Relaxed structures from a DFT study of these cases:
- a 2-atom W cluster on Si(100)-(2×1), with one F on each dimer atom
- a single W adatom on Si(100)-(2×1), with one F on each dimer atom
- a 3-atom W cluster on Si(100)-(2×1), with one F on each dimer atom

They can include metastable forms and reference structures, such as a clean host or a free molecule. Learned potentials proposed many of the starting structures, and made any amorphous part.

A slab (F8H16Si56W, net moment 2 μB), relaxed in r2SCAN+rVV10 with the first 32 atoms held:
81
Lattice="10.8715 0 0 0 10.8715 0 0 0 28.9" pbc="T T F"
H 0.805 0.806 2.004
H 6.239 0.804 2
H 1.912 1.913 2.004
H 7.349 1.915 2
H 3.523 3.524 2.004
H 8.957 3.522 2
H 4.63 4.631 2.004
H 10.067 4.632 2
H 0.803 6.24 2
H 6.241 6.242 2.004
H 7.348 7.349 2.004
H 1.914 7.35 2
H 3.521 8.958 2
H 8.959 8.96 2.004
H 4.631 10.068 2
H 10.066 10.067 2.004
Si 0 0.001 2.927
Si 5.435 0.001 2.927
Si 2.717 2.718 2.927
Si 8.153 2.718 2.927
Si 0 5.436 2.927
Si 5.435 5.436 2.927
Si 2.717 8.154 2.927
Si 8.153 8.154 2.927
Si 4.076 1.36 4.286
Si 9.512 1.36 4.286
Si 1.358 4.077 4.286
Si 6.794 4.077 4.286
Si 4.076 6.795 4.286
Si 9.512 6.795 4.286
Si 1.358 9.513 4.286
Si 6.794 9.513 4.286
Si 8.138 0.008 5.644
Si 5.455 2.698 5.642
Si 10.864 2.734 5.644
Si 8.173 5.417 5.641
Si 2.684 5.457 5.639
Si 0.016 8.135 5.645
Si 5.414 8.187 5.639
Si 2.736 10.855 5.644
Si 1.367 1.356 6.947
Si 4.058 4.072 6.916
Si 6.799 6.813 6.916
Si 9.515 9.505 6.947
Si 6.798 1.349 7.059
Si 9.522 4.074 7.06
Si 1.345 6.793 7.076
Si 4.078 9.527 7.076
Si 5.386 5.485 8.2
Si 10.862 0.009 8.272
Si 2.744 2.702 8.28
Si 8.169 8.128 8.28
Si 8.17 2.701 8.431
Si 2.705 8.167 8.45
Si 5.449 0.006 8.478
Si 10.865 5.422 8.478
Si 6.709 4.163 9.559
Si 1.421 4.003 9.73
Si 4.115 6.756 9.708
Si 6.869 9.45 9.73
Si 1.3 9.572 9.73
Si 9.564 1.307 9.759
Si 4.065 1.431 9.784
Si 9.44 6.806 9.784
Si 2.231 0.499 10.947
Si 0.515 2.207 10.948
Si 3.225 4.946 10.906
Si 5.926 7.645 10.906
Si 10.373 8.641 10.947
Si 8.664 10.356 10.948
Si 4.979 3.295 10.955
Si 7.577 5.892 10.955
F 8.19 2.679 11.983
W 6.881 3.991 12.335
F 2.835 5.355 12.407
F 5.516 8.036 12.408
F 2.596 0.098 12.456
F 0.179 2.607 12.463
F 10.774 8.275 12.456
F 8.265 10.691 12.464
F 6.612 4.263 14.14

A slab (F8H16Si56W, net moment 2 μB), relaxed in PBEsol with the first 32 atoms held:
81
Lattice="10.8715 0 0 0 10.8715 0 0 0 28.9" pbc="T T F"
H 0.805 0.806 2.004
H 6.239 0.804 2
H 1.912 1.913 2.004
H 7.349 1.915 2
H 3.523 3.524 2.004
H 8.957 3.522 2
H 4.63 4.631 2.004
H 10.067 4.632 2
H 0.803 6.24 2
H 6.241 6.242 2.004
H 7.348 7.349 2.004
H 1.914 7.35 2
H 3.521 8.958 2
H 8.959 8.96 2.004
H 4.631 10.068 2
H 10.066 10.067 2.004
Si 0 0.001 2.927
Si 5.435 0.001 2.927
Si 2.717 2.718 2.927
Si 8.153 2.718 2.927
Si 0 5.436 2.927
Si 5.435 5.436 2.927
Si 2.717 8.154 2.927
Si 8.153 8.154 2.927
Si 4.076 1.36 4.286
Si 9.512 1.36 4.286
Si 1.358 4.077 4.286
Si 6.794 4.077 4.286
Si 4.076 6.795 4.286
Si 9.512 6.795 4.286
Si 1.358 9.513 4.286
Si 6.794 9.513 4.286
Si 8.138 0.007 5.639
Si 5.455 2.699 5.638
Si 10.864 2.733 5.64
Si 8.172 5.416 5.638
Si 2.684 5.457 5.636
Si 0.016 8.136 5.641
Si 5.414 8.187 5.636
Si 2.736 10.855 5.641
Si 1.365 1.356 6.942
Si 4.058 4.072 6.913
Si 6.799 6.813 6.913
Si 9.515 9.506 6.942
Si 6.798 1.349 7.05
Si 9.522 4.074 7.05
Si 1.345 6.793 7.066
Si 4.079 9.526 7.066
Si 5.386 5.486 8.199
Si 10.86 0.011 8.269
Si 2.743 2.7 8.273
Si 8.171 8.128 8.273
Si 8.173 2.698 8.415
Si 2.705 8.166 8.435
Si 5.449 0.006 8.461
Si 10.865 5.422 8.462
Si 6.714 4.157 9.547
Si 1.415 4.003 9.712
Si 4.111 6.76 9.697
Si 6.868 9.456 9.712
Si 1.303 9.568 9.715
Si 9.56 1.312 9.753
Si 4.067 1.427 9.765
Si 9.445 6.805 9.765
Si 2.232 0.497 10.924
Si 0.522 2.204 10.928
Si 4.969 3.296 10.926
Si 3.224 4.943 10.881
Si 7.575 5.902 10.925
Si 5.929 7.647 10.881
Si 10.374 8.639 10.924
Si 8.668 10.35 10.928
F 8.165 2.708 11.983
W 6.853 4.018 12.284
F 2.601 0.1 12.444
F 2.833 5.341 12.397
F 5.531 8.038 12.397
F 10.771 8.271 12.444
F 0.198 2.603 12.457
F 8.268 10.674 12.457
F 6.506 4.363 14.06

A slab (F8H16Si56W, net moment 2 μB), relaxed in rev-vdW-DF2 with the first 32 atoms held:
81
Lattice="10.8715 0 0 0 10.8715 0 0 0 28.9" pbc="T T F"
H 0.805 0.806 2.004
H 6.239 0.804 2
H 1.912 1.913 2.004
H 7.349 1.915 2
H 3.523 3.524 2.004
H 8.957 3.522 2
H 4.63 4.631 2.004
H 10.067 4.632 2
H 0.803 6.24 2
H 6.241 6.242 2.004
H 7.348 7.349 2.004
H 1.914 7.35 2
H 3.521 8.958 2
H 8.959 8.96 2.004
H 4.631 10.068 2
H 10.066 10.067 2.004
Si 0 0.001 2.927
Si 5.435 0.001 2.927
Si 2.717 2.718 2.927
Si 8.153 2.718 2.927
Si 0 5.436 2.927
Si 5.435 5.436 2.927
Si 2.717 8.154 2.927
Si 8.153 8.154 2.927
Si 4.076 1.36 4.286
Si 9.512 1.36 4.286
Si 1.358 4.077 4.286
Si 6.794 4.077 4.286
Si 4.076 6.795 4.286
Si 9.512 6.795 4.286
Si 1.358 9.513 4.286
Si 6.794 9.513 4.286
Si 2.685 5.456 5.649
Si 5.415 8.186 5.649
Si 8.139 0.007 5.654
Si 5.454 2.7 5.652
Si 10.864 2.733 5.655
Si 8.172 5.417 5.652
Si 0.015 8.136 5.654
Si 2.735 10.856 5.654
Si 4.059 4.072 6.938
Si 6.799 6.813 6.938
Si 1.366 1.356 6.968
Si 9.515 9.505 6.968
Si 6.799 1.351 7.075
Si 9.52 4.072 7.076
Si 1.344 6.792 7.09
Si 4.079 9.528 7.09
Si 5.384 5.488 8.233
Si 10.861 0.01 8.303
Si 2.745 2.701 8.31
Si 8.17 8.126 8.31
Si 5.451 0.008 8.499
Si 8.169 2.702 8.46
Si 10.863 5.421 8.499
Si 2.704 8.168 8.469
Si 6.707 4.164 9.601
Si 4.109 6.763 9.744
Si 9.562 1.309 9.801
Si 4.072 1.43 9.82
Si 1.415 4.003 9.761
Si 9.441 6.8 9.82
Si 6.868 9.456 9.761
Si 1.303 9.568 9.764
Si 3.214 4.953 10.946
Si 5.918 7.657 10.946
Si 2.239 0.492 10.99
Si 0.52 2.207 10.994
Si 4.973 3.298 11.008
Si 7.574 5.897 11.008
Si 10.379 8.632 10.99
Si 8.664 10.351 10.994
F 8.183 2.688 12.015
W 6.869 4.003 12.39
F 2.618 0.08 12.511
F 0.188 2.621 12.525
F 2.81 5.372 12.46
F 5.5 8.061 12.46
F 10.791 8.252 12.511
F 8.251 10.683 12.526
F 6.539 4.329 14.184

A slab (F8H16Si56W2), relaxed in r2SCAN+rVV10 with the first 32 atoms held:
82
Lattice="10.8715 0 0 0 10.8715 0 0 0 28.9" pbc="T T F"
H 0.805 0.806 2.004
H 6.239 0.804 2
H 1.912 1.913 2.004
H 7.349 1.915 2
H 3.523 3.524 2.004
H 8.957 3.522 2
H 4.63 4.631 2.004
H 10.067 4.632 2
H 0.803 6.24 2
H 6.241 6.242 2.004
H 7.348 7.349 2.004
H 1.914 7.35 2
H 3.521 8.958 2
H 8.959 8.96 2.004
H 4.631 10.068 2
H 10.066 10.067 2.004
Si 0 0.001 2.927
Si 5.435 0.001 2.927
Si 2.717 2.718 2.927
Si 8.153 2.718 2.927
Si 0 5.436 2.927
Si 5.435 5.436 2.927
Si 2.717 8.154 2.927
Si 8.153 8.154 2.927
Si 4.076 1.36 4.286
Si 9.512 1.36 4.286
Si 1.358 4.077 4.286
Si 6.794 4.077 4.286
Si 4.076 6.795 4.286
Si 9.512 6.795 4.286
Si 1.358 9.513 4.286
Si 6.794 9.513 4.286
Si 8.131 0.022 5.633
Si 5.443 2.721 5.646
Si 10.861 2.718 5.645
Si 2.712 5.448 5.648
Si 8.169 5.423 5.643
Si 0.026 8.132 5.634
Si 5.419 8.17 5.649
Si 2.714 10.861 5.64
Si 9.53 9.527 6.908
Si 1.344 1.342 6.979
Si 6.785 1.367 7.04
Si 4.091 4.098 6.982
Si 9.507 4.06 7.039
Si 6.796 6.793 6.958
Si 4.038 9.502 7.039
Si 1.378 6.803 7.053
Si 8.204 8.161 8.222
Si 2.725 2.71 8.285
Si 5.461 5.466 8.338
Si 10.848 10.832 8.315
Si 5.347 0.054 8.389
Si 8.156 2.702 8.43
Si 0.069 5.365 8.399
Si 2.726 8.14 8.47
Si 6.752 9.485 9.524
Si 9.461 6.7 9.586
Si 9.541 1.308 9.732
Si 6.733 4.052 9.735
Si 3.989 1.396 9.783
Si 1.434 4.011 9.764
Si 4.158 6.788 9.789
Si 1.3 9.521 9.76
Si 0.48 2.208 10.937
Si 2.177 0.474 10.97
Si 4.916 3.207 10.962
Si 3.236 4.956 10.955
Si 7.76 5.692 11.024
W 8.293 8.309 11.076
Si 10.72 8.289 11.15
Si 8.237 10.756 11.06
Si 5.551 8.056 11.236
F 4.559 9.253 11.73
F 7.249 0.84 11.901
F 0.797 7.343 12.037
F 0.079 2.593 12.442
F 2.487 0.156 12.506
F 5.277 2.89 12.488
F 2.888 5.281 12.484
W 7.219 7.156 12.808
F 7.569 7.298 14.634

A slab (F8H16Si56W2), relaxed in PBEsol with the first 32 atoms held:
82
Lattice="10.8715 0 0 0 10.8715 0 0 0 28.9" pbc="T T F"
H 0.805 0.806 2.004
H 6.239 0.804 2
H 1.912 1.913 2.004
H 7.349 1.915 2
H 3.523 3.524 2.004
H 8.957 3.522 2
H 4.63 4.631 2.004
H 10.067 4.632 2
H 0.803 6.24 2
H 6.241 6.242 2.004
H 7.348 7.349 2.004
H 1.914 7.35 2
H 3.521 8.958 2
H 8.959 8.96 2.004
H 4.631 10.068 2
H 10.066 10.067 2.004
Si 0 0.001 2.927
Si 5.435 0.001 2.927
Si 2.717 2.718 2.927
Si 8.153 2.718 2.927
Si 0 5.436 2.927
Si 5.435 5.436 2.927
Si 2.717 8.154 2.927
Si 8.153 8.154 2.927
Si 4.076 1.36 4.286
Si 9.512 1.36 4.286
Si 1.358 4.077 4.286
Si 6.794 4.077 4.286
Si 4.076 6.795 4.286
Si 9.512 6.795 4.286
Si 1.358 9.513 4.286
Si 6.794 9.513 4.286
Si 8.13 0.022 5.629
Si 5.444 2.721 5.643
Si 10.862 2.717 5.641
Si 2.713 5.447 5.645
Si 8.169 5.423 5.64
Si 0.028 8.131 5.63
Si 5.42 8.169 5.646
Si 2.714 10.861 5.636
Si 9.535 9.53 6.898
Si 1.345 1.342 6.974
Si 6.786 1.366 7.033
Si 4.094 4.1 6.979
Si 9.507 4.059 7.03
Si 1.382 6.804 7.046
Si 6.799 6.795 6.955
Si 4.037 9.499 7.03
Si 8.21 8.166 8.213
Si 2.727 2.709 8.277
Si 5.465 5.466 8.337
Si 10.852 10.832 8.31
Si 5.341 0.057 8.373
Si 8.162 2.696 8.418
Si 0.075 5.361 8.383
Si 2.732 8.136 8.461
Si 6.749 9.492 9.508
Si 9.446 6.674 9.565
Si 9.54 1.304 9.724
Si 1.438 4.012 9.748
Si 6.729 4.035 9.717
Si 1.299 9.51 9.747
Si 3.981 1.386 9.77
Si 4.169 6.795 9.783
Si 0.482 2.209 10.915
Si 4.907 3.201 10.94
Si 3.242 4.956 10.932
Si 2.164 0.47 10.952
Si 7.722 5.698 11.001
W 8.286 8.296 11.034
Si 10.7 8.298 11.135
Si 8.27 10.731 11.063
Si 5.568 8.048 11.235
F 4.573 9.252 11.732
F 7.33 0.808 11.976
F 0.773 7.384 12.072
F 0.083 2.6 12.43
F 2.471 0.165 12.501
F 5.265 2.884 12.477
F 2.882 5.271 12.471
W 7.235 7.163 12.801
F 7.604 7.382 14.613

A slab (F8H16Si56W2), relaxed in rev-vdW-DF2 with the first 32 atoms held:
82
Lattice="10.8715 0 0 0 10.8715 0 0 0 28.9" pbc="T T F"
H 0.805 0.806 2.004
H 6.239 0.804 2
H 1.912 1.913 2.004
H 7.349 1.915 2
H 3.523 3.524 2.004
H 8.957 3.522 2
H 4.63 4.631 2.004
H 10.067 4.632 2
H 0.803 6.24 2
H 6.241 6.242 2.004
H 7.348 7.349 2.004
H 1.914 7.35 2
H 3.521 8.958 2
H 8.959 8.96 2.004
H 4.631 10.068 2
H 10.066 10.067 2.004
Si 0 0.001 2.927
Si 5.435 0.001 2.927
Si 2.717 2.718 2.927
Si 8.153 2.718 2.927
Si 0 5.436 2.927
Si 5.435 5.436 2.927
Si 2.717 8.154 2.927
Si 8.153 8.154 2.927
Si 4.076 1.36 4.286
Si 9.512 1.36 4.286
Si 1.358 4.077 4.286
Si 6.794 4.077 4.286
Si 4.076 6.795 4.286
Si 9.512 6.795 4.286
Si 1.358 9.513 4.286
Si 6.794 9.513 4.286
Si 8.13 0.022 5.643
Si 0.026 8.132 5.643
Si 5.442 2.721 5.657
Si 10.863 2.716 5.655
Si 2.713 5.447 5.659
Si 8.168 5.424 5.653
Si 5.42 8.17 5.658
Si 2.713 10.862 5.651
Si 9.531 9.528 6.925
Si 1.345 1.342 7.002
Si 4.091 4.097 7.005
Si 6.796 6.793 6.978
Si 6.784 1.365 7.058
Si 9.508 4.06 7.054
Si 1.379 6.804 7.07
Si 4.04 9.503 7.056
Si 8.206 8.163 8.25
Si 2.726 2.708 8.32
Si 10.846 10.83 8.345
Si 5.348 0.051 8.419
Si 0.069 5.367 8.422
Si 5.463 5.467 8.369
Si 8.156 2.702 8.451
Si 2.73 8.14 8.493
Si 9.453 6.694 9.62
Si 6.754 9.48 9.568
Si 9.534 1.309 9.765
Si 3.989 1.389 9.828
Si 1.432 4.016 9.8
Si 6.734 4.047 9.769
Si 4.159 6.791 9.825
Si 1.303 9.518 9.794
Si 2.167 0.475 11.019
Si 0.468 2.218 10.978
Si 4.916 3.204 11.008
Si 3.235 4.958 10.999
Si 7.76 5.682 11.079
W 8.303 8.308 11.139
Si 8.247 10.761 11.126
Si 10.736 8.284 11.205
Si 5.552 8.047 11.287
F 4.55 9.256 11.787
F 7.249 0.859 11.97
F 0.836 7.309 12.067
F 0.048 2.62 12.492
F 2.886 5.279 12.546
F 2.465 0.155 12.574
F 5.276 2.899 12.554
W 7.215 7.15 12.876
F 7.516 7.311 14.724

A slab (F8H16Si56W3), relaxed in r2SCAN+rVV10 with the first 32 atoms held:
83
Lattice="10.8715 0 0 0 10.8715 0 0 0 28.9" pbc="T T F"
H 0.805 0.806 2.004
H 6.239 0.804 2
H 1.912 1.913 2.004
H 7.349 1.915 2
H 3.523 3.524 2.004
H 8.957 3.522 2
H 4.63 4.631 2.004
H 10.067 4.632 2
H 0.803 6.24 2
H 6.241 6.242 2.004
H 7.348 7.349 2.004
H 1.914 7.35 2
H 3.521 8.958 2
H 8.959 8.96 2.004
H 4.631 10.068 2
H 10.066 10.067 2.004
Si 0 0.001 2.927
Si 5.435 0.001 2.927
Si 2.717 2.718 2.927
Si 8.153 2.718 2.927
Si 0 5.436 2.927
Si 5.435 5.436 2.927
Si 2.717 8.154 2.927
Si 8.153 8.154 2.927
Si 4.076 1.36 4.286
Si 9.512 1.36 4.286
Si 1.358 4.077 4.286
Si 6.794 4.077 4.286
Si 4.076 6.795 4.286
Si 9.512 6.795 4.286
Si 1.358 9.513 4.286
Si 6.794 9.513 4.286
Si 2.692 0.025 5.604
Si 8.139 0.001 5.648
Si 10.87 2.719 5.642
Si 8.201 5.388 5.636
Si 2.717 5.45 5.648
Si 5.446 2.721 5.651
Si 10.869 8.143 5.651
Si 5.425 8.164 5.652
Si 6.834 6.755 6.926
Si 1.352 1.366 6.981
Si 6.789 1.355 7.042
Si 4.096 4.106 6.987
Si 1.362 6.8 7.042
Si 9.483 9.493 6.987
Si 4.015 9.574 6.978
Si 9.546 4.043 7.076
Si 10.833 0 8.3
Si 2.718 2.756 8.3
Si 5.516 5.431 8.323
Si 8.159 8.073 8.323
Si 5.332 0.082 8.386
Si 8.235 2.599 8.443
Si 0.119 5.354 8.443
Si 2.635 8.257 8.386
Si 4.539 7.338 9.337
Si 6.251 9.05 9.337
Si 4.005 1.465 9.765
Si 6.898 3.949 9.788
Si 9.64 6.691 9.789
Si 1.253 9.585 9.765
Si 9.535 1.188 9.853
Si 1.53 4.054 9.853
W 5.578 5.698 10.913
W 7.891 8.011 10.913
Si 2.178 0.539 10.974
Si 0.472 2.245 10.96
Si 5.087 3.085 11.093
Si 10.504 8.503 11.093
Si 3.329 4.816 11.315
Si 8.258 5.332 11.318
Si 8.773 10.26 11.315
Si 5.461 8.128 11.478
F 4.39 9.199 11.971
F 2.514 0.204 12.499
F 5.536 2.384 12.463
F 0.091 2.626 12.467
F 0.333 8.053 12.463
F 8.949 0.075 12.753
F 2.642 4.64 12.753
W 6.905 6.684 12.833
F 7.208 6.381 14.649

A slab (F8H16Si56W3), relaxed in PBEsol with the first 32 atoms held:
83
Lattice="10.8715 0 0 0 10.8715 0 0 0 28.9" pbc="T T F"
H 0.805 0.806 2.004
H 6.239 0.804 2
H 1.912 1.913 2.004
H 7.349 1.915 2
H 3.523 3.524 2.004
H 8.957 3.522 2
H 4.63 4.631 2.004
H 10.067 4.632 2
H 0.803 6.24 2
H 6.241 6.242 2.004
H 7.348 7.349 2.004
H 1.914 7.35 2
H 3.521 8.958 2
H 8.959 8.96 2.004
H 4.631 10.068 2
H 10.066 10.067 2.004
Si 0 0.001 2.927
Si 5.435 0.001 2.927
Si 2.717 2.718 2.927
Si 8.153 2.718 2.927
Si 0 5.436 2.927
Si 5.435 5.436 2.927
Si 2.717 8.154 2.927
Si 8.153 8.154 2.927
Si 4.076 1.36 4.286
Si 9.512 1.36 4.286
Si 1.358 4.077 4.286
Si 6.794 4.077 4.286
Si 4.076 6.795 4.286
Si 9.512 6.795 4.286
Si 1.358 9.513 4.286
Si 6.794 9.513 4.286
Si 2.697 0.021 5.606
Si 8.139 0.001 5.643
Si 0.003 2.715 5.638
Si 5.445 2.721 5.647
Si 8.202 5.387 5.632
Si 2.717 5.45 5.643
Si 10.869 8.144 5.646
Si 5.423 8.166 5.652
Si 6.83 6.759 6.916
Si 1.355 1.362 6.978
Si 6.786 1.354 7.031
Si 4.096 4.106 6.979
Si 1.363 6.803 7.031
Si 9.484 9.494 6.979
Si 4.019 9.57 6.987
Si 9.548 4.041 7.063
Si 10.831 0.003 8.294
Si 2.715 2.758 8.294
Si 5.525 5.421 8.31
Si 8.169 8.064 8.31
Si 5.328 0.095 8.387
Si 8.246 2.588 8.422
Si 0.13 5.343 8.422
Si 2.623 8.261 8.387
Si 4.54 7.338 9.312
Si 6.251 9.049 9.312
Si 9.527 1.182 9.846
Si 4.004 1.481 9.764
Si 6.908 3.935 9.766
Si 1.535 4.062 9.846
Si 9.654 6.681 9.766
Si 1.237 9.585 9.764
Si 0.464 2.254 10.938
W 5.597 5.695 10.881
W 7.894 7.992 10.881
Si 2.167 0.551 10.954
Si 5.089 3.107 11.089
Si 10.482 8.501 11.089
Si 3.337 4.845 11.282
Si 8.269 5.32 11.288
Si 8.744 10.252 11.282
Si 5.469 8.12 11.458
F 4.406 9.183 12.009
F 2.5 0.217 12.492
F 5.526 2.401 12.471
F 0.077 2.641 12.452
F 0.316 8.063 12.471
F 8.877 0.069 12.734
F 2.648 4.711 12.734
W 6.922 6.667 12.804
F 7.242 6.347 14.614

A slab (F8H16Si56W3), relaxed in rev-vdW-DF2 with the first 32 atoms held:
83
Lattice="10.8715 0 0 0 10.8715 0 0 0 28.9" pbc="T T F"
H 0.805 0.806 2.004
H 6.239 0.804 2
H 1.912 1.913 2.004
H 7.349 1.915 2
H 3.523 3.524 2.004
H 8.957 3.522 2
H 4.63 4.631 2.004
H 10.067 4.632 2
H 0.803 6.24 2
H 6.241 6.242 2.004
H 7.348 7.349 2.004
H 1.914 7.35 2
H 3.521 8.958 2
H 8.959 8.96 2.004
H 4.631 10.068 2
H 10.066 10.067 2.004
Si 0 0.001 2.927
Si 5.435 0.001 2.927
Si 2.717 2.718 2.927
Si 8.153 2.718 2.927
Si 0 5.436 2.927
Si 5.435 5.436 2.927
Si 2.717 8.154 2.927
Si 8.153 8.154 2.927
Si 4.076 1.36 4.286
Si 9.512 1.36 4.286
Si 1.358 4.077 4.286
Si 6.794 4.077 4.286
Si 4.076 6.795 4.286
Si 9.512 6.795 4.286
Si 1.358 9.513 4.286
Si 6.794 9.513 4.286
Si 2.693 0.025 5.617
Si 8.2 5.389 5.644
Si 8.139 0 5.658
Si 0.002 2.716 5.652
Si 5.444 2.723 5.661
Si 2.718 5.45 5.658
Si 10.866 8.145 5.661
Si 5.426 8.163 5.665
Si 6.835 6.754 6.948
Si 1.353 1.364 7.005
Si 4.095 4.106 7.009
Si 9.483 9.494 7.008
Si 4.016 9.573 7
Si 6.786 1.356 7.055
Si 9.547 4.042 7.087
Si 1.361 6.803 7.055
Si 10.832 0 8.334
Si 2.717 2.757 8.334
Si 5.331 0.089 8.415
Si 5.525 5.422 8.353
Si 8.167 8.065 8.353
Si 2.629 8.259 8.415
Si 8.239 2.595 8.46
Si 0.122 5.35 8.46
Si 4.538 7.337 9.367
Si 6.252 9.051 9.367
Si 4.004 1.466 9.809
Si 6.907 3.94 9.824
Si 9.649 6.682 9.824
Si 1.251 9.585 9.809
Si 9.524 1.188 9.89
Si 1.529 4.065 9.89
Si 2.168 0.55 11.025
Si 0.457 2.26 11
W 5.587 5.697 10.958
W 7.892 8.002 10.958
Si 5.091 3.084 11.145
Si 10.505 8.498 11.145
Si 3.323 4.836 11.361
Si 8.288 5.301 11.381
Si 8.754 10.266 11.361
Si 5.459 8.13 11.532
F 4.383 9.206 12.051
F 5.548 2.368 12.525
F 0.06 2.658 12.515
F 0.35 8.041 12.526
F 2.496 0.221 12.57
F 8.933 0.089 12.814
F 2.629 4.657 12.814
W 6.918 6.671 12.887
F 7.262 6.327 14.704
